Relaxed structures from a DFT study of Ruddlesden-Popper Sr4Ti3O10 with 1 Hf for Ti in 2 formula units; stress-free

They can include metastable forms, forms that only their symmetry keeps from distorting, and reference structures, such as a clean host or a free molecule. Many lattices were held, and may come from another functional. Learned potentials proposed many of the starting structures, and made any amorphous part.

A crystal, started in the Ruddlesden–Popper n = 3 structure (1 Hf, 20 O, 8 Sr and 5 Ti atoms), loosely relaxed in PBEsol with the lattice free:
34
Lattice="3.9086 3.9092 -0.0002 3.9095 -3.9101 -0.0014 -1.9514 -1.9569 -14.17" pbc="T T T"
O 2.154 -3.934 -14.145
O 0.069 -2.108 -14.147
Ti -1.915 -1.938 -14.115
O 3.98 -1.849 -14.126
O 1.893 -0.024 -14.129
O 2.017 -1.987 -12.195
Sr 0.045 0.009 -12.224
Sr 3.949 0.005 -12.222
O 2.036 1.934 -12.193
O 3.978 -1.988 -10.261
O 2.037 -0.017 -10.256
O 2 -3.932 -10.25
O 0.063 -1.958 -10.247
Ti 2 -1.953 -10.243
Ti 2.001 1.958 -10.211
Sr 0.055 -0.004 -8.503
Sr 3.961 -0.008 -8.488
O 2.028 -1.977 -8.289
O 2.019 1.93 -8.28
O 0.069 -0.007 -6.046
O 3.958 -0.018 -5.959
Sr 2.018 -1.966 -5.849
Sr 2.014 1.937 -5.839
Hf 0.058 -0.011 -3.964
Ti 3.967 -0.011 -4.011
O 3.624 -1.908 -3.928
O 5.862 -0.357 -3.944
O 2.074 0.333 -3.922
O 4.312 1.882 -3.944
Sr 2 -1.957 -1.871
O 0.055 -0.031 -1.897
O 3.985 -0.011 -1.929
Sr 2.002 1.96 -1.869
Ti 3.94 0.014 -0.014

A crystal, started in the Ruddlesden–Popper n = 3 structure (HfSr8Ti5O20), relaxed in PBEsol with the lattice free:
{"group": "C2/m", "cell": {"a": 5.524, "b": 28.304, "c": 5.524, "beta": 90.0}, "sites": [["Hf", "2c", 0, 0, 0.5], ["O", "4g", 0, 0.2902, 0], ["O", "4g", 0, 0.4293, 0], ["O", "4h", 0, 0.0727, 0.5], ["O", "4h", 0, 0.2105, 0.5], ["O", "4i", 0.1905, 0.5, 0.7058], ["O", "4i", 0.2058, 0, 0.8094], ["O", "8j", 0.2454, 0.1406, 0.2454], ["O", "8j", 0.2454, 0.3594, 0.2546], ["Sr", "4g", 0, 0.0721, 0], ["Sr", "4g", 0, 0.2031, 0], ["Sr", "4h", 0, 0.2972, 0.5], ["Sr", "4h", 0, 0.428, 0.5], ["Ti", "2b", 0, 0.5, 0], ["Ti", "4g", 0, 0.359, 0], ["Ti", "4h", 0, 0.1423, 0.5]]}

A crystal, started in the Ruddlesden–Popper n = 3 structure (HfSr8Ti5O20), relaxed in r2SCAN+rVV10 with the lattice free:
{"group": "C2/m", "cell": {"a": 5.532, "b": 28.376, "c": 5.532, "beta": 90.0}, "sites": [["Hf", "2c", 0, 0, 0.5], ["O", "4g", 0, 0.2904, 0], ["O", "4g", 0, 0.4294, 0], ["O", "4h", 0, 0.0725, 0.5], ["O", "4h", 0, 0.2102, 0.5], ["O", "4i", 0.1937, 0.5, 0.7087], ["O", "4i", 0.2087, 0, 0.8063], ["O", "8j", 0.2463, 0.1404, 0.2463], ["O", "8j", 0.2464, 0.3596, 0.2536], ["Sr", "4g", 0, 0.072, 0], ["Sr", "4g", 0, 0.2032, 0], ["Sr", "4h", 0, 0.2971, 0.5], ["Sr", "4h", 0, 0.4281, 0.5], ["Ti", "2b", 0, 0.5, 0], ["Ti", "4g", 0, 0.3592, 0], ["Ti", "4h", 0, 0.142, 0.5]]}

A crystal, started in the Ruddlesden–Popper n = 3 structure (HfSr8Ti5O20), relaxed in LDA with the lattice free:
{"group": "C2/m", "cell": {"a": 5.47, "b": 28.063, "c": 5.47, "beta": 90.0}, "sites": [["Hf", "2c", 0, 0, 0.5], ["O", "4g", 0, 0.29, 0], ["O", "4g", 0, 0.4293, 0], ["O", "4h", 0, 0.0728, 0.5], ["O", "4h", 0, 0.2107, 0.5], ["O", "4i", 0.1873, 0.5, 0.703], ["O", "4i", 0.203, 0, 0.8127], ["O", "8j", 0.2449, 0.1406, 0.2449], ["O", "8j", 0.245, 0.3594, 0.255], ["Sr", "4g", 0, 0.0723, 0], ["Sr", "4g", 0, 0.2033, 0], ["Sr", "4h", 0, 0.2972, 0.5], ["Sr", "4h", 0, 0.4277, 0.5], ["Ti", "2b", 0, 0.5, 0], ["Ti", "4g", 0, 0.359, 0], ["Ti", "4h", 0, 0.1424, 0.5]]}
